Relaxed surfaces of La2GeBe2Si (P-6m2)

Miller indices refer to the conventional cell with roughly a = 4.0 Å, c = 8.8 Å. A slab's termination, or an adsorbate's site, needn't be the most stable one. Unless it was free, the lattice is the bulk crystal's, which may come from another functional.

A (10-12) slab (8 Be, 4 Ge, 8 La and 4 Si atoms, net moment 0.4 μB), relaxed in r2SCAN with the first 12 atoms held:
24
Lattice="4.025 0 0 0 11.2848 0 0 0 24.7767" pbc="T T F"
Be 0 0.618 10.561
Ge 2.012 6.26 10.561
La 2.012 3.067 11.007
La 0 8.736 11.028
Be 0 5.542 11.475
Si 2.012 11.185 11.475
Ge 0 4.107 13.302
Be 2.012 9.749 13.302
La 0 0.913 13.748
La 2.012 6.583 13.769
Be 2.012 3.389 14.216
Si 0 9.032 14.216
Ge 0 8.573 7.983
Be 2.012 2.872 8.139
La 2.012 10.898 8.213
La 0 5.325 8.278
Si 0 2.08 8.734
Be 2.012 7.811 8.787
Be 0 7.493 15.967
Ge 2.012 1.942 16.091
La 2.012 9.946 16.484
La 0 4.441 16.579
Be 0 1.116 16.653
Si 2.012 6.742 16.752

A (0001) slab (4 Be, 2 Ge, 4 La and 2 Si atoms, net moment 0.8 μB), relaxed in r2SCAN with the first 6 atoms held:
12
Lattice="4.025 0 0 -2.0125 3.4857 0 0 0 31.1522" pbc="T T F"
La 0 0 12.223
Be 2.012 1.162 14.458
Ge 0 2.324 14.458
La 0 0 16.694
Si 2.012 1.162 18.895
Be 0 2.324 18.895
La 0 0 7.92
Si 2.012 1.162 10.038
Be 0 2.324 9.951
La 0 0 21.214
Ge 0 2.324 23.099
Be 2.012 1.162 23.305

A (10-13) slab (10 Be, 5 Ge, 10 La and 5 Si atoms, net moment 2.2 μB), relaxed in r2SCAN with the first 10 atoms held:
30
Lattice="4.025 0 0 2.0125 13.7149 0 0 0 26.7158" pbc="T T F"
Ge 4.025 7.513 11.378
Be 2.012 6.628 12.13
La 2.012 9.846 12.331
Be 2.012 13.042 12.506
Si 4.025 12.156 13.257
La 2.012 1.637 13.432
Ge 2.012 4.856 13.633
Be 4.025 3.97 14.385
La 4.025 7.188 14.586
Be 4.025 10.384 14.761
La 4.025 1.645 8.002
Be 4.025 4.693 8.421
Si 2.012 3.787 8.808
La 2.012 7.039 8.96
Ge 2.012 10.248 9.282
Be 4.025 9.355 9.94
La 4.025 12.457 9.987
Be 2.012 1.943 10.252
Si 4.025 1.072 10.981
La 4.025 4.3 11.252
Si 2.012 9.526 15.549
La 2.012 12.73 15.626
Ge 4.025 2.216 15.92
Be 2.012 1.259 16.63
La 2.012 4.534 16.95
Be 2.012 7.635 16.911
Si 4.025 6.737 17.535
La 4.025 9.892 17.949
Ge 4.025 12.966 17.964
Be 2.012 12.324 18.576

A (10-10) slab (6 Be, 3 Ge, 6 La and 3 Si atoms), relaxed in r2SCAN with the first 6 atoms held:
18
Lattice="4.025 0 0 0 8.8739 0 0 0 27.259" pbc="T T F"
Be 2.012 0 12.468
Si 2.012 4.437 12.468
La 0 2.236 13.63
La 0 6.638 13.63
Ge 2.012 0 14.791
Be 2.012 4.437 14.791
Be 2.012 4.437 8.267
Si 0 4.437 9.022
La 2.012 2.202 10.238
La 2.012 6.672 10.238
Ge 0 0 11.292
Be 0 4.437 11.328
Be 0 0 15.949
Si 0 4.437 15.933
La 2.012 2.27 17.016
La 2.012 6.604 17.016
Ge 0 0 18.297
Be 2.012 0 19.038

A (11-24) slab (14 Be, 7 Ge, 14 La and 7 Si atoms, net moment 4.9 μB), relaxed in r2SCAN:
42
Lattice="6.9714 0 0 0 11.9811 0 0 0 24.6063" pbc="T T F"
La 0.01 4.989 7.875
Ge 5.846 8.086 7.93
La 6.962 11.018 7.901
Si 1.099 2.074 8.015
Be 5.936 1.932 8.212
Be 1.03 7.941 8.172
La 3.467 3.519 9.263
Ge 2.358 6.538 9.291
Be 4.673 6.629 9.327
La 3.504 9.553 9.287
Be 2.306 0.632 9.371
Si 4.626 0.56 9.361
Ge 5.811 5.183 10.746
Be 1.185 5.209 10.784
Si 1.161 11.177 10.772
Be 5.793 11.194 10.8
La 0.017 2.193 10.927
La 6.956 8.217 10.917
La 3.485 0.857 12.307
Ge 2.372 3.868 12.303
Be 4.655 3.868 12.303
La 3.485 6.88 12.299
Be 2.319 9.859 12.303
Si 4.603 9.859 12.303
La 0.017 5.544 13.679
La 6.956 11.5 13.689
Be 1.185 2.527 13.822
Si 1.161 8.54 13.835
Be 5.793 8.524 13.806
Ge 5.811 2.553 13.861
Be 2.306 7.105 15.235
Si 4.626 7.176 15.245
Be 4.673 1.107 15.279
Ge 2.358 1.198 15.316
La 3.467 4.217 15.343
La 3.504 10.165 15.319
Be 5.936 5.804 16.394
Be 1.03 11.777 16.434
Si 1.099 5.663 16.591
La 0.01 2.748 16.731
La 6.962 8.7 16.706
Ge 5.846 11.632 16.676
